Relaxed surfaces of TaTi4C5 (I4/m)

Miller indices refer to the conventional cell with roughly a = 6.9 Å, c = 4.3 Å. A slab's termination, or an adsorbate's site, needn't be the most stable one. Unless it was free, the lattice is the bulk crystal's, which may come from another functional.

A (001) slab (25 C, 5 Ta and 20 Ti atoms), relaxed in r2SCAN:
50
Lattice="6.8889 0 0 0 6.8889 0 0 0 23.6205" pbc="T T F"
C 0 0 7.44
C 2.755 1.372 7.428
C 5.516 2.755 7.428
C 1.372 4.134 7.428
C 4.134 5.516 7.428
Ti 4.819 0.686 7.55
Ti 0.686 2.07 7.55
Ta 3.444 3.444 7.564
Ti 6.203 4.819 7.55
Ti 2.07 6.203 7.55
C 4.811 0.689 9.62
C 0.689 2.078 9.62
C 3.444 3.444 9.609
C 6.2 4.811 9.62
C 2.078 6.2 9.62
Ta 0 0 9.657
Ti 2.76 1.361 9.669
Ti 5.528 2.76 9.669
Ti 1.361 4.129 9.669
Ti 4.129 5.528 9.669
C 0 0 11.81
Ti 4.816 0.684 11.81
C 2.754 1.367 11.81
Ti 0.684 2.073 11.81
C 5.522 2.754 11.81
Ta 3.444 3.444 11.81
C 1.367 4.135 11.81
Ti 6.205 4.816 11.81
C 4.135 5.522 11.81
Ti 2.073 6.205 11.81
Ta 0 0 13.964
C 4.811 0.689 14.001
Ti 2.76 1.361 13.952
C 0.689 2.078 14.001
Ti 5.528 2.76 13.952
C 3.444 3.444 14.011
Ti 1.361 4.129 13.952
C 6.2 4.811 14.001
Ti 4.129 5.528 13.952
C 2.078 6.2 14.001
Ti 4.819 0.686 16.07
Ti 0.686 2.07 16.07
Ta 3.444 3.444 16.057
Ti 6.203 4.819 16.07
Ti 2.07 6.203 16.07
C 0 0 16.18
C 2.755 1.372 16.192
C 5.516 2.755 16.192
C 1.372 4.134 16.192
C 4.134 5.516 16.192

A (310) slab (25 C, 5 Ta and 20 Ti atoms), relaxed in r2SCAN:
50
Lattice="4.3602 0 0 2.1801 10.8923 0 0 0 23.6328" pbc="T T F"
C 2.18 2.17 7.429
C 4.36 4.359 7.424
C 2.18 6.547 7.44
C 2.18 10.889 7.448
C 4.36 8.713 7.452
Ti 4.36 2.172 7.558
Ta 2.18 4.358 7.568
Ti 4.36 6.554 7.566
Ti 2.18 8.707 7.559
Ti 4.36 10.885 7.551
C 2.18 0 9.628
C 4.36 2.187 9.626
C 2.18 4.355 9.615
C 4.36 6.54 9.619
C 2.18 8.702 9.63
Ti 2.18 2.174 9.681
Ti 4.36 4.35 9.682
Ti 2.18 6.557 9.668
Ti 4.36 8.708 9.663
Ta 2.18 10.887 9.668
C 2.18 2.182 11.801
Ti 4.36 2.188 11.808
Ti 2.18 4.349 11.804
C 4.36 4.346 11.811
C 2.18 6.535 11.816
Ta 4.36 6.535 11.816
Ti 2.18 8.722 11.829
C 4.36 8.725 11.822
C 2.18 10.889 11.832
Ti 4.36 10.883 11.825
Ti 4.36 0.004 13.952
Ta 2.18 2.183 13.965
C 4.36 2.179 14.005
C 2.18 4.369 14.003
Ti 4.36 4.363 13.97
Ti 2.18 6.514 13.965
C 4.36 6.531 14.013
C 2.18 8.715 14.018
Ti 4.36 8.72 13.951
C 4.36 10.883 14.007
Ti 2.18 0.006 16.075
Ti 4.36 2.186 16.082
Ti 2.18 4.363 16.073
Ti 4.36 6.517 16.067
Ta 2.18 8.712 16.065
C 4.36 0.009 16.204
C 2.18 2.182 16.185
C 4.36 4.358 16.181
C 2.18 6.524 16.192
C 4.36 8.712 16.209
